Relaxed surfaces of W24B24Al4Ge2Ba (P-42m)

Miller indices refer to the conventional cell with roughly a = 4.4 Å, c = 32.9 Å. A slab's termination, or an adsorbate's site, needn't be the most stable one. Unless it was free, the lattice is the bulk crystal's, which may come from another functional.

A (001) slab (4 Al, 24 B, 1 Ba, 2 Ge and 24 W atoms), relaxed in r2SCAN with the first 44 atoms held:
55
Lattice="4.4142 0 0 0 4.4142 0 0 0 47.1787" pbc="T T F"
W 0 0 12.639
W 2.207 2.207 12.645
B 2.207 0 13.311
B 0 2.207 13.311
B 1.105 1.105 14.343
B 3.309 3.309 14.343
W 3.312 1.103 15.074
W 1.103 3.312 15.074
W 1.105 1.105 16.837
W 3.31 3.31 16.837
B 3.312 1.102 17.544
B 1.102 3.312 17.544
B 2.207 0 18.596
B 0 2.207 18.596
W 0 0 19.285
W 2.207 2.207 19.284
W 2.207 0 21.079
W 0 2.207 21.079
B 0 0 21.77
B 2.207 2.207 21.77
B 3.311 1.103 22.823
B 1.103 3.311 22.823
W 1.104 1.104 23.512
W 3.311 3.311 23.512
W 3.311 1.104 25.309
W 1.104 3.311 25.309
B 1.103 1.103 25.997
B 3.311 3.311 25.997
B 0 0 27.051
B 2.207 2.207 27.051
W 2.207 0 27.741
W 0 2.207 27.741
W 0 0 29.535
W 2.207 2.207 29.537
B 2.207 0 30.225
B 0 2.207 30.225
B 1.102 1.102 31.277
B 3.312 3.312 31.277
W 3.31 1.105 31.984
W 1.105 3.31 31.984
W 1.103 1.103 33.746
W 3.312 3.312 33.746
B 3.309 1.105 34.477
B 1.105 3.309 34.477
Ba 0 0 8.288
Ge 2.207 2.207 9.491
Al 2.207 0 10.958
Al 0 2.207 10.958
B 2.207 0 35.522
B 0 2.207 35.522
W 0 0 36.16
W 2.207 2.207 36.181
Al 2.207 0 37.945
Al 0 2.207 37.945
Ge 2.207 2.207 39.281
